Relaxed structures from a DFT study of interstitial Ag in Si3N4 (P63/m)

They can include metastable forms and reference structures, such as a clean host or a free molecule. Learned potentials proposed many of the starting structures, and made any amorphous part.

A periodic cell (AgN96Si72, net moment 1 μB), relaxed in HSE06:
169
Lattice="0 -13.173 0 11.4082 -6.5865 0 -3.8027 6.5865 11.6245" pbc="T T T"
N 8.617 -15.342 0.727
Si 5.402 -14.69 0.727
Si 10.02 -14.322 0.727
N 5.221 -12.966 0.727
N 8.977 -11.212 0.727
N 1.436 -11.088 0.727
Si -0.223 -10.475 0.727
Si 7.392 -10.507 0.727
N -0.003 -8.767 0.727
N 4.822 -8.753 0.726
N 7.593 -8.792 0.726
Si 1.596 -8.112 0.726
Si 9.183 -8.128 0.727
Si 6.227 -7.734 0.726
N 1.417 -6.386 0.726
N 8.883 -6.385 0.726
N 5.168 -4.621 0.726
Si 3.584 -3.914 0.726
N 1.087 -2.286 0.727
N 3.817 -2.201 0.726
Si 2.448 -1.157 0.727
Ag 0 0 0.728
N 10.348 -17.536 2.184
Si 7.815 -15.839 2.183
N 6.232 -15.136 2.182
N 2.455 -13.367 2.184
N 9.992 -13.381 2.182
Si 5.191 -12.022 2.183
Si 9.809 -11.658 2.183
Si 2.236 -11.63 2.185
N 3.822 -10.968 2.187
N 6.592 -11.002 2.182
Si 4.02 -9.251 2.18
N 2.433 -8.551 2.184
N 10.012 -8.616 2.184
N 6.188 -6.79 2.184
Si 1.386 -5.443 2.18
Si 8.953 -5.422 2.185
Si 6.001 -5.066 2.18
N -0.002 -4.413 2.187
N 2.786 -4.419 2.184
N 7.587 -4.379 2.187
Si 0.218 -2.708 2.185
N 8.622 -15.342 3.638
Si 5.395 -14.694 3.635
Si 10.027 -14.326 3.635
N 5.218 -12.969 3.638
N 1.37 -11.203 3.626
N 8.975 -11.208 3.638
Si -0.218 -10.491 3.633
Si 7.393 -10.499 3.635
N 0.002 -8.778 3.635
N 4.822 -8.759 3.637
N 7.6 -8.782 3.635
Si 1.595 -8.106 3.635
Si 9.193 -8.117 3.633
Si 6.222 -7.738 3.635
N 1.411 -6.383 3.637
N 9.016 -6.385 3.626
N 5.174 -4.618 3.637
Si 3.59 -3.915 3.635
N 1.021 -2.172 3.627
N 3.804 -2.2 3.635
Si 2.432 -1.153 3.633
Si 5.182 -12.019 5.088
Si 2.207 -11.653 5.084
N 3.8 -10.979 5.085
N 6.583 -10.996 5.088
Si 4.014 -9.263 5.087
N 2.428 -8.559 5.088
N -1.406 -6.79 5.088
N 6.198 -6.79 5.088
Si 1.379 -5.432 5.087
Si 8.987 -5.435 5.084
Si -1.592 -5.066 5.088
Si 6.014 -5.065 5.087
N 0 -4.388 5.085
N 2.781 -4.411 5.088
N 7.608 -4.392 5.085
Si 0.212 -2.672 5.084
Si 7.817 -2.675 5.088
N -1.374 -1.969 5.085
N 6.23 -1.974 5.088
N 2.391 -0.205 5.085
N -1.019 2.174 5.085
N 8.624 -15.347 6.541
N 5.212 -12.969 6.541
N 1.373 -11.203 6.537
N 8.978 -11.203 6.541
Si -0.213 -10.498 6.538
Si 7.393 -10.498 6.539
N -0.001 -8.782 6.539
N 4.823 -8.763 6.539
N 7.606 -8.783 6.539
Si 1.591 -8.108 6.539
Si 9.197 -8.108 6.538
Si -1.38 -7.74 6.539
Si 6.226 -7.741 6.539
N 1.407 -6.382 6.539
N 9.014 -6.382 6.537
N 5.177 -4.615 6.539
Si 3.59 -3.911 6.539
N 1.019 -2.175 6.537
N 3.802 -2.195 6.539
Si 5.394 -1.521 6.539
Si 2.422 -1.154 6.538
Si 5.185 -12.021 7.994
N 3.805 -10.979 7.992
N 6.587 -10.999 7.992
Si 4.014 -9.261 7.991
N 2.427 -8.56 7.99
N -1.411 -6.792 7.993
N 6.199 -6.79 7.99
Si 1.38 -5.432 7.991
Si -1.596 -5.066 7.994
Si 6.013 -5.066 7.991
N -0.003 -4.392 7.992
N 2.781 -4.409 7.99
N 7.605 -4.388 7.992
Si 0.211 -2.676 7.99
Si 7.818 -2.672 7.994
N -1.374 -1.973 7.989
N 6.231 -1.969 7.992
N 2.395 -0.203 7.989
Si -2.424 1.155 7.989
Si 2.211 1.522 7.99
N -1.022 2.176 7.989
Si 7.387 -10.491 9.445
N 0.001 -8.786 9.442
N 4.819 -8.756 9.441
N 7.607 -8.779 9.442
Si 1.592 -8.108 9.443
Si -1.371 -7.739 9.445
Si 6.224 -7.74 9.443
N 1.415 -6.383 9.441
N 5.173 -4.621 9.441
Si 3.59 -3.912 9.443
N 1.019 -2.172 9.44
N 3.798 -2.195 9.442
Si -2.208 -1.52 9.441
Si 5.391 -1.53 9.445
Si 2.419 -1.152 9.441
N -2.392 0.203 9.44
N 1.371 1.969 9.44
Si -0.213 2.671 9.441
N -2.433 -4.616 9.451
N 5.213 0.202 9.451
N -2.782 4.415 9.451
Si 5.15 -12.008 10.893
N 3.784 -10.965 10.891
N 6.545 -10.951 10.894
Si 4.012 -9.253 10.895
N 2.429 -8.55 10.896
N -1.348 -6.78 10.894
N 6.189 -6.794 10.896
Si 1.388 -5.435 10.895
Si 6.006 -5.072 10.895
Si -1.567 -5.043 10.893
N 0.019 -4.382 10.891
N 2.789 -4.416 10.896
N 7.603 -4.413 10.891
Si 0.217 -2.665 10.897
Si 7.824 -2.708 10.893
N -1.369 -1.964 10.893
N 6.21 -2.029 10.894
N 2.385 -0.204 10.893
Si -2.417 1.144 10.896
Si 2.198 1.521 10.896
N -1.017 2.167 10.893

A periodic cell (AgN96Si72, charge +1), relaxed in HSE06:
169
Lattice="0 -13.173 0 11.4082 -6.5865 0 -3.8027 6.5865 11.6245" pbc="T T T"
N 8.629 -15.353 0.726
Si 5.397 -14.693 0.728
Si 10.026 -14.326 0.728
N 5.206 -12.969 0.726
N 1.371 -11.207 0.726
N 8.982 -11.197 0.726
Si -0.213 -10.493 0.736
Si 7.394 -10.501 0.728
N -0.001 -8.781 0.722
N 4.821 -8.759 0.727
N 7.605 -8.784 0.723
Si 1.592 -8.107 0.729
Si 9.193 -8.112 0.736
Si 6.225 -7.741 0.73
N 1.412 -6.383 0.727
N 9.02 -6.383 0.726
N 5.175 -4.619 0.727
Si 3.592 -3.911 0.73
N 1.017 -2.17 0.726
N 3.805 -2.195 0.722
Si 2.428 -1.156 0.736
N 10.39 -17.586 2.182
Si 7.817 -15.85 2.179
N 6.233 -15.144 2.178
N 2.392 -13.378 2.182
N 9.999 -13.377 2.178
Si 5.182 -12.019 2.179
Si 2.211 -11.653 2.186
Si 9.818 -11.651 2.179
N 3.801 -10.977 2.177
N 6.585 -10.999 2.178
Si 4.013 -9.261 2.181
N 2.427 -8.56 2.179
N 10.035 -8.556 2.182
N 6.2 -6.792 2.18
Si 1.382 -5.432 2.181
Si 8.986 -5.433 2.186
Si 6.013 -5.067 2.181
N 0.001 -4.39 2.177
N 2.782 -4.409 2.179
N 7.606 -4.393 2.177
Si 0.212 -2.675 2.186
N 8.626 -15.349 3.631
Si 5.395 -14.694 3.629
Si 10.028 -14.327 3.629
N 5.211 -12.969 3.631
N 1.373 -11.203 3.635
N 8.98 -11.202 3.631
Si -0.212 -10.497 3.636
Si 7.394 -10.498 3.629
N 0 -8.782 3.633
N 4.822 -8.763 3.632
N 7.605 -8.783 3.633
Si 1.592 -8.107 3.633
Si 9.196 -8.108 3.636
Si 6.225 -7.741 3.633
N 1.408 -6.382 3.632
N 9.016 -6.383 3.635
N 5.178 -4.615 3.632
Si 3.592 -3.912 3.633
N 1.02 -2.174 3.635
N 3.803 -2.196 3.633
Si 2.424 -1.155 3.636
Si 5.183 -12.019 5.08
Si 2.211 -11.653 5.087
N 3.803 -10.979 5.089
N 6.587 -11 5.084
Si 4.014 -9.262 5.084
N 2.429 -8.558 5.085
N -1.411 -6.791 5.084
N 6.197 -6.791 5.085
Si 1.38 -5.432 5.084
Si 8.987 -5.432 5.087
Si -1.592 -5.066 5.08
Si 6.014 -5.066 5.084
N -0.001 -4.391 5.089
N 2.783 -4.412 5.085
N 7.607 -4.39 5.089
Si 0.211 -2.674 5.087
Si 7.817 -2.675 5.08
N -1.376 -1.974 5.088
N 6.233 -1.969 5.084
N 2.397 -0.205 5.088
N -1.021 2.178 5.088
N 8.623 -15.344 6.54
N 5.217 -12.969 6.539
N 1.371 -11.205 6.54
N 8.976 -11.207 6.54
Si -0.212 -10.498 6.538
Si 7.392 -10.493 6.53
N 0.002 -8.781 6.543
N 4.825 -8.767 6.537
N 7.604 -8.781 6.543
Si 1.594 -8.106 6.536
Si 9.197 -8.108 6.538
Si -1.375 -7.742 6.53
Si 6.223 -7.739 6.536
N 1.403 -6.382 6.537
N 9.018 -6.383 6.54
N 5.18 -4.611 6.537
Si 3.591 -3.915 6.536
N 1.019 -2.172 6.54
N 3.803 -2.198 6.543
Si 5.391 -1.525 6.53
Si 2.423 -1.155 6.538
Si 5.159 -12.009 7.976
N 3.793 -10.974 7.996
N 6.577 -10.989 7.994
Si 4.016 -9.257 7.989
N 2.436 -8.551 7.989
N -1.397 -6.788 7.994
N 6.187 -6.788 7.989
Si 1.384 -5.437 7.988
Si -1.572 -5.05 7.976
Si 6.009 -5.067 7.988
N 0.008 -4.385 7.996
N 2.785 -4.421 7.989
N 7.607 -4.401 7.996
Si 0.212 -2.667 7.99
Si 7.821 -2.7 7.976
N -1.38 -1.979 7.993
N 6.228 -1.983 7.994
N 2.404 -0.206 7.993
Si -2.415 1.15 7.99
Si 2.204 1.517 7.99
N -1.024 2.184 7.993
Ag 7.605 -13.173 9.445
Si 7.371 -10.437 9.445
N 0.027 -8.799 9.445
N 4.829 -8.769 9.444
N 7.606 -8.75 9.445
Si 1.612 -8.106 9.444
Si -1.316 -7.751 9.445
Si 6.214 -7.724 9.444
N 1.4 -6.385 9.444
N -2.445 -4.62 9.445
N 5.179 -4.607 9.444
Si 3.582 -3.93 9.444
N 1.008 -2.166 9.446
N 3.775 -2.211 9.445
Si 5.353 -1.572 9.445
Si -2.201 -1.508 9.446
Si 2.406 -1.152 9.446
N -2.38 0.21 9.446
N 5.223 0.193 9.445
N 1.372 1.956 9.446
Si -0.205 2.659 9.446
N -2.779 4.427 9.445
Si 5.159 -12.009 10.914
N 3.793 -10.974 10.894
N 6.577 -10.989 10.896
Si 4.016 -9.257 10.9
N 2.436 -8.551 10.899
N -1.397 -6.788 10.896
N 6.187 -6.788 10.899
Si 1.383 -5.437 10.9
Si -1.572 -5.05 10.914
Si 6.009 -5.067 10.9
N 0.008 -4.385 10.894
N 2.785 -4.421 10.899
N 7.607 -4.401 10.894
Si 0.212 -2.667 10.901
Si 7.821 -2.7 10.914
N -1.38 -1.979 10.898
N 6.228 -1.983 10.896
N 2.404 -0.206 10.898
Si -2.415 1.15 10.901
Si 2.204 1.517 10.901
N -1.023 2.184 10.898

A periodic cell (AgN96Si72, charge -3), relaxed in HSE06:
169
Lattice="0 -13.173 0 11.4082 -6.5865 0 -3.8027 6.5865 11.6245" pbc="T T T"
Si 9.18 -8.056 0.386
N 8.631 -15.316 0.739
Si 5.413 -14.678 0.739
Si 10.037 -14.267 0.695
N 5.212 -12.96 0.734
N 1.37 -11.198 0.72
Si -0.233 -10.477 0.727
Si 7.409 -10.497 0.736
N 0 -8.772 0.73
N 4.806 -8.744 0.726
Si 1.6 -8.131 0.728
Si 6.251 -7.744 0.723
N 1.489 -6.417 0.744
N 5.2 -4.602 0.737
Si 3.608 -3.92 0.732
N 3.842 -2.206 0.736
Si 2.443 -1.2 0.733
N 8.912 -11.332 0.79
N 7.579 -8.801 0.754
N 8.848 -6.297 0.791
N 1.145 -2.325 0.761
N 10.043 -8.503 2.072
Si 0.18 -2.675 2.141
N 10.387 -17.565 2.188
Si 7.82 -15.81 2.194
N 6.237 -15.106 2.206
N 2.394 -13.387 2.172
N 10.041 -13.397 2.206
Si 5.186 -12.018 2.187
Si 2.209 -11.663 2.172
Si 9.801 -11.68 2.186
N 3.798 -10.984 2.176
N 6.566 -10.992 2.197
Si 4.022 -9.267 2.176
N 2.425 -8.59 2.192
N 6.171 -6.781 2.185
Si 1.379 -5.433 2.169
Si 8.954 -5.393 2.197
Si 6.022 -5.055 2.186
N -0.014 -4.408 2.192
N 2.804 -4.438 2.187
N 7.588 -4.336 2.235
Si 9.22 -8.091 3.526
Si 10.04 -14.335 3.645
N 5.2 -12.968 3.642
N 1.373 -11.216 3.626
Si -0.208 -10.502 3.635
Si 7.398 -10.489 3.627
N 4.826 -8.761 3.633
N 7.618 -8.776 3.621
Si 1.597 -8.109 3.636
Si 6.239 -7.739 3.621
N 1.418 -6.384 3.634
N 9.004 -6.364 3.636
N 5.178 -4.609 3.641
Si 3.59 -3.917 3.635
N 1.011 -2.188 3.618
N 3.797 -2.199 3.636
Si 2.406 -1.168 3.625
N 8.623 -15.331 3.658
Si 5.389 -14.691 3.669
N 8.97 -11.224 3.652
N 0.012 -8.791 3.656
N -1.376 -1.96 5.034
Si 5.185 -12.018 5.087
Si 2.215 -11.658 5.078
N 3.803 -10.974 5.069
N 6.584 -10.991 5.084
Si 4.02 -9.258 5.085
N 2.432 -8.554 5.092
N -1.398 -6.8 5.103
N 6.207 -6.792 5.078
Si 1.379 -5.429 5.083
Si 8.981 -5.434 5.087
Si -1.593 -5.076 5.091
Si 6.015 -5.066 5.088
N -0.005 -4.393 5.091
N 2.78 -4.409 5.087
N 7.605 -4.386 5.097
Si 0.201 -2.672 5.063
Si 7.804 -2.666 5.108
N 6.223 -1.956 5.13
N 2.385 -0.21 5.076
N -1.018 2.173 5.085
N 5.2 -12.949 6.535
N 1.378 -11.195 6.522
N 8.976 -11.221 6.545
Si -0.211 -10.506 6.538
Si 7.398 -10.499 6.534
N -0.002 -8.787 6.548
N 7.619 -8.79 6.512
N 4.83 -8.744 6.53
Si 1.587 -8.103 6.543
Si 9.206 -8.11 6.498
Si 6.247 -7.743 6.532
N 1.399 -6.382 6.533
N 9.023 -6.385 6.534
N 5.167 -4.633 6.528
Si 3.593 -3.904 6.545
N 1.016 -2.18 6.522
N 3.81 -2.189 6.54
Si 2.425 -1.158 6.537
N 8.614 -15.355 6.554
Si -1.395 -7.755 6.554
Si 5.412 -1.505 6.642
N 3.786 -10.922 7.934
Si 5.153 -11.979 7.974
N 6.584 -10.977 7.982
Si 4.023 -9.224 7.993
N 2.439 -8.519 7.992
N -1.406 -6.801 8.005
N 6.239 -6.809 7.973
Si 1.382 -5.429 7.989
Si -1.595 -5.077 7.999
Si 5.999 -5.092 7.991
N -0.006 -4.398 7.992
N 2.762 -4.406 7.976
N 7.592 -4.407 7.983
Si 0.214 -2.68 7.98
Si 7.785 -2.675 8.031
N -1.381 -2.004 7.956
N 2.365 -0.196 7.973
Si -2.425 1.152 7.997
Si 2.22 1.53 7.979
N -0.998 2.148 7.983
N 6.237 -1.917 8.097
Si 7.372 -10.476 9.443
N 0.04 -8.792 9.444
N 7.606 -8.771 9.438
N 4.831 -8.73 9.447
Si -1.36 -7.787 9.443
N 1.409 -6.373 9.443
N 5.108 -4.746 9.388
Si 3.606 -3.911 9.438
N 1.002 -2.158 9.431
N 3.775 -2.215 9.412
Si -2.202 -1.545 9.423
Si 2.446 -1.158 9.437
N -2.314 0.169 9.422
N 5.044 0.291 9.378
N 1.398 1.984 9.428
Si -0.194 2.666 9.438
N -2.658 4.262 9.411
Si 1.611 -8.091 9.454
Si 6.237 -7.679 9.483
N -2.433 -4.612 9.452
Si 5.375 -1.468 9.783
Ag 7.474 -13.317 10.896
N 6.545 -10.961 10.897
N 3.778 -10.932 10.898
Si 4.028 -9.237 10.905
N 2.449 -8.516 10.908
N -1.314 -6.807 10.9
N 6.236 -6.72 10.902
Si 1.397 -5.425 10.901
Si -1.57 -5.069 10.898
Si 6.065 -4.744 10.9
N 7.777 -4.468 10.898
N 0.009 -4.388 10.897
N 2.78 -4.411 10.899
N 6.066 -2.898 10.9
Si 0.221 -2.667 10.891
Si 7.8 -2.683 10.898
N -1.38 -2.001 10.889
N 2.367 -0.198 10.892
Si -2.329 1.093 10.895
Si 5.11 1.117 10.897
Si 2.213 1.528 10.895
N -0.922 2.11 10.897

A periodic cell (AgN96Si72, charge +1), relaxed in HSE06:
169
Lattice="0 -13.173 0 11.4082 -6.5865 0 -3.8027 6.5865 11.6245" pbc="T T T"
N 8.632 -15.355 0.725
Si 5.415 -14.693 0.725
Si 10.017 -14.311 0.725
N 5.203 -12.971 0.725
N 1.358 -11.207 0.726
N 8.982 -11.194 0.725
Si 7.385 -10.517 0.725
Si -0.235 -10.437 0.726
N 0.001 -8.751 0.726
N 4.81 -8.753 0.727
N 7.577 -8.798 0.726
Si 9.156 -8.159 0.726
Si 1.602 -8.095 0.727
Si 6.209 -7.739 0.727
N 1.423 -6.377 0.726
N 9.026 -6.394 0.726
N 5.175 -4.631 0.727
Si 3.597 -3.927 0.727
N 1.024 -2.16 0.726
N 3.83 -2.213 0.726
Si 2.487 -1.165 0.726
Ag 0 0 0.726
N 10.38 -17.576 2.177
Si 7.819 -15.844 2.181
N 6.239 -15.138 2.18
N 2.406 -13.375 2.177
N 9.99 -13.375 2.18
Si 5.186 -12.023 2.181
Si 9.811 -11.653 2.181
Si 2.231 -11.637 2.195
N 3.81 -10.972 2.175
N 6.588 -11.008 2.18
Si 4.015 -9.254 2.182
N 2.423 -8.566 2.179
N 10.031 -8.57 2.177
N 6.206 -6.793 2.179
Si 1.387 -5.437 2.182
Si 8.962 -5.423 2.195
Si 6.006 -5.07 2.182
N 0.002 -4.401 2.175
N 2.779 -4.403 2.179
N 7.596 -4.388 2.175
Si 0.215 -2.701 2.195
N 8.628 -15.354 3.632
Si 5.397 -14.693 3.633
Si 10.026 -14.326 3.633
N 5.206 -12.969 3.632
N 1.371 -11.207 3.632
N 8.982 -11.197 3.632
Si -0.213 -10.493 3.641
Si 7.393 -10.501 3.633
N -0.001 -8.781 3.628
N 4.821 -8.759 3.632
N 7.605 -8.784 3.628
Si 1.591 -8.108 3.635
Si 9.193 -8.112 3.641
Si 6.225 -7.742 3.635
N 1.412 -6.383 3.632
N 9.02 -6.383 3.632
N 5.174 -4.619 3.632
Si 3.591 -3.912 3.635
N 1.017 -2.17 3.632
N 3.804 -2.196 3.628
Si 2.428 -1.156 3.641
Si 5.181 -12.019 5.085
Si 2.21 -11.653 5.091
N 3.801 -10.978 5.082
N 6.585 -10.999 5.083
Si 4.013 -9.261 5.086
N 2.427 -8.56 5.085
N -1.409 -6.79 5.083
N 6.199 -6.792 5.085
Si 1.381 -5.432 5.086
Si 8.986 -5.433 5.091
Si -1.591 -5.065 5.085
Si 6.013 -5.068 5.086
N 0.001 -4.39 5.082
N 2.782 -4.409 5.085
N 7.606 -4.393 5.082
Si 0.212 -2.675 5.091
Si 7.817 -2.677 5.085
N -1.374 -1.97 5.087
N 6.232 -1.972 5.083
N 2.392 -0.205 5.087
N -1.019 2.173 5.087
N 8.626 -15.349 6.536
N 5.211 -12.969 6.536
N 1.373 -11.204 6.541
N 8.98 -11.202 6.536
Si -0.212 -10.497 6.541
Si 7.394 -10.499 6.535
N 0 -8.782 6.538
N 4.822 -8.763 6.538
N 7.605 -8.783 6.538
Si 1.592 -8.107 6.538
Si 9.196 -8.109 6.541
Si -1.38 -7.741 6.535
Si 6.225 -7.742 6.538
N 1.408 -6.382 6.537
N 9.015 -6.383 6.541
N 5.178 -4.616 6.538
Si 3.592 -3.912 6.538
N 1.019 -2.174 6.541
N 3.803 -2.196 6.538
Si 5.395 -1.522 6.535
Si 2.424 -1.155 6.541
Si 5.183 -12.019 7.985
N 3.803 -10.979 7.994
N 6.587 -11.001 7.989
Si 4.014 -9.263 7.989
N 2.429 -8.558 7.991
N -1.411 -6.791 7.989
N 6.197 -6.791 7.991
Si 1.38 -5.432 7.989
Si -1.592 -5.066 7.985
Si 6.014 -5.066 7.989
N -0.001 -4.391 7.994
N 2.783 -4.412 7.991
N 7.606 -4.391 7.994
Si 0.211 -2.675 7.992
Si 7.817 -2.676 7.985
N -1.376 -1.974 7.993
N 6.233 -1.969 7.989
N 2.397 -0.205 7.993
Si -2.422 1.154 7.992
Si 2.21 1.519 7.992
N -1.021 2.178 7.993
Si 7.392 -10.493 9.435
N 0.001 -8.782 9.448
N 4.825 -8.767 9.443
N 7.604 -8.782 9.448
Si 1.594 -8.106 9.441
Si -1.375 -7.743 9.435
Si 6.223 -7.74 9.441
N 1.403 -6.383 9.443
N -2.432 -4.621 9.445
N 5.18 -4.611 9.443
Si 3.591 -3.915 9.441
N 1.019 -2.172 9.446
N 3.803 -2.198 9.448
Si -2.212 -1.522 9.443
Si 5.391 -1.525 9.435
Si 2.423 -1.155 9.443
N -2.39 0.203 9.445
N 5.217 0.203 9.445
N 1.371 1.968 9.446
Si -0.212 2.675 9.443
N -2.785 4.416 9.445
Si 5.159 -12.01 10.882
N 3.793 -10.974 10.901
N 6.577 -10.99 10.899
Si 4.016 -9.257 10.894
N 2.436 -8.551 10.894
N -1.397 -6.788 10.899
N 6.187 -6.789 10.894
Si 1.383 -5.437 10.894
Si -1.572 -5.05 10.882
Si 6.008 -5.067 10.894
N 0.008 -4.385 10.901
N 2.785 -4.421 10.894
N 7.607 -4.402 10.901
Si 0.212 -2.667 10.896
Si 7.821 -2.701 10.882
N -1.38 -1.979 10.899
N 6.228 -1.983 10.899
N 2.404 -0.206 10.899
Si -2.416 1.149 10.896
Si 2.203 1.516 10.896
N -1.024 2.184 10.898

A periodic cell (AgN96Si72, net moment 1 μB), relaxed in HSE06:
169
Lattice="0 -13.173 0 11.4082 -6.5865 0 -3.8027 6.5865 11.6245" pbc="T T T"
N 8.622 -15.339 0.731
Si 5.406 -14.692 0.728
Si 10.022 -14.315 0.728
N 5.22 -12.968 0.731
N 8.974 -11.207 0.731
N 1.395 -11.142 0.731
Si -0.219 -10.464 0.731
Si 7.388 -10.507 0.728
N 0.001 -8.758 0.734
N 4.816 -8.756 0.728
N 7.585 -8.79 0.734
Si 1.598 -8.1 0.729
Si 9.172 -8.128 0.731
Si 6.217 -7.736 0.729
N 1.416 -6.377 0.728
N 8.953 -6.391 0.73
N 5.176 -4.622 0.728
Si 3.593 -3.919 0.729
N 1.06 -2.221 0.73
N 3.821 -2.206 0.734
Si 2.455 -1.163 0.731
N 10.387 -17.586 2.173
Si 7.818 -15.843 2.183
N 6.234 -15.14 2.185
N 2.392 -13.373 2.173
N 9.996 -13.374 2.185
Si 5.185 -12.02 2.183
Si 9.813 -11.652 2.183
Si 2.214 -11.642 2.18
N 3.807 -10.976 2.182
N 6.586 -10.999 2.185
Si 4.015 -9.259 2.181
N 2.432 -8.55 2.183
N 10.038 -8.555 2.173
N 6.19 -6.789 2.183
Si 1.38 -5.432 2.181
Si 8.976 -5.432 2.179
Si 6.013 -5.064 2.181
N -0.003 -4.393 2.182
N 2.786 -4.416 2.183
N 7.603 -4.385 2.182
Si 0.218 -2.681 2.18
N 8.627 -15.347 3.636
Si 5.393 -14.693 3.635
Si 10.029 -14.326 3.635
N 5.21 -12.968 3.635
N 1.373 -11.203 3.632
N 8.979 -11.199 3.635
Si -0.213 -10.5 3.631
Si 7.394 -10.495 3.635
N 0 -8.783 3.632
N 4.824 -8.763 3.634
N 7.608 -8.779 3.632
Si 1.592 -8.106 3.633
Si 9.2 -8.105 3.631
Si 6.225 -7.739 3.633
N 1.406 -6.381 3.634
N 9.016 -6.38 3.632
N 5.178 -4.611 3.634
Si 3.591 -3.91 3.633
N 1.018 -2.172 3.632
N 3.8 -2.193 3.632
Si 2.42 -1.15 3.631
Si 5.183 -12.017 5.086
Si 2.211 -11.65 5.085
N 3.803 -10.976 5.086
N 6.586 -10.997 5.087
Si 4.015 -9.26 5.085
N 2.428 -8.557 5.085
N -1.41 -6.789 5.087
N 6.197 -6.789 5.085
Si 1.379 -5.431 5.085
Si 8.985 -5.431 5.085
Si -1.592 -5.064 5.086
Si 6.014 -5.063 5.085
N -0.001 -4.389 5.086
N 2.782 -4.409 5.085
N 7.606 -4.389 5.086
Si 0.212 -2.673 5.085
Si 7.817 -2.673 5.086
N -1.373 -1.968 5.084
N 6.232 -1.969 5.087
N 2.393 -0.202 5.084
N -1.02 2.176 5.083
N 8.624 -15.345 6.539
N 5.213 -12.966 6.539
N 1.375 -11.198 6.536
N 8.979 -11.202 6.539
Si -0.212 -10.496 6.536
Si 7.393 -10.5 6.54
N -0.003 -8.779 6.539
N 4.824 -8.761 6.536
N 7.605 -8.783 6.539
Si 1.591 -8.106 6.537
Si 9.197 -8.106 6.536
Si -1.382 -7.736 6.54
Si 6.226 -7.74 6.537
N 1.407 -6.382 6.536
N 9.011 -6.381 6.536
N 5.176 -4.612 6.536
Si 3.591 -3.909 6.537
N 1.022 -2.176 6.536
N 3.805 -2.192 6.539
Si 5.398 -1.519 6.54
Si 2.423 -1.153 6.536
Si 5.173 -12.019 7.991
N 3.801 -10.972 7.989
N 6.584 -11 7.998
Si 4.015 -9.256 7.989
N 2.431 -8.554 7.987
N -1.411 -6.786 7.998
N 6.194 -6.788 7.987
Si 1.383 -5.433 7.989
Si -1.588 -5.055 7.991
Si 6.01 -5.065 7.989
N 0.004 -4.39 7.989
N 2.783 -4.413 7.987
N 7.603 -4.393 7.989
Si 0.212 -2.673 7.989
Si 7.823 -2.681 7.991
N -1.371 -1.964 7.986
N 6.235 -1.969 7.998
N 2.387 -0.202 7.986
Si -2.422 1.155 7.989
Si 2.21 1.523 7.989
N -1.017 2.171 7.986
Si 7.387 -10.464 9.44
N 0.018 -8.793 9.437
N 4.819 -8.752 9.44
N 7.607 -8.758 9.437
Si 1.604 -8.106 9.444
Si -1.349 -7.75 9.44
Si 6.219 -7.729 9.444
N 1.417 -6.381 9.44
N -2.408 -4.555 9.44
N 5.172 -4.621 9.44
Si 3.585 -3.92 9.444
N 1.013 -2.169 9.442
N 3.783 -2.203 9.437
Si -2.204 -1.514 9.441
Si 5.369 -1.542 9.44
Si 2.414 -1.15 9.441
N -2.387 0.209 9.442
N 5.15 0.195 9.44
N 1.373 1.965 9.442
Si -0.21 2.668 9.441
N -2.743 4.365 9.44
Ag 7.605 -13.172 10.897
Si 5.158 -12.015 10.898
N 3.788 -10.97 10.898
N 6.518 -10.885 10.898
Si 4.021 -9.258 10.898
N 2.437 -8.551 10.898
N -1.279 -6.787 10.898
N 6.188 -6.785 10.898
Si 1.378 -5.437 10.898
Si 6.009 -5.059 10.898
Si -1.578 -5.044 10.898
N 0.012 -4.38 10.898
N 2.783 -4.419 10.898
N 7.608 -4.405 10.898
Si 0.212 -2.665 10.897
Si 7.827 -2.696 10.898
N 6.169 -2.083 10.898
N -1.372 -1.96 10.897
N 2.384 -0.206 10.897
Si -2.416 1.151 10.897
Si 2.203 1.519 10.897
N -1.013 2.17 10.897
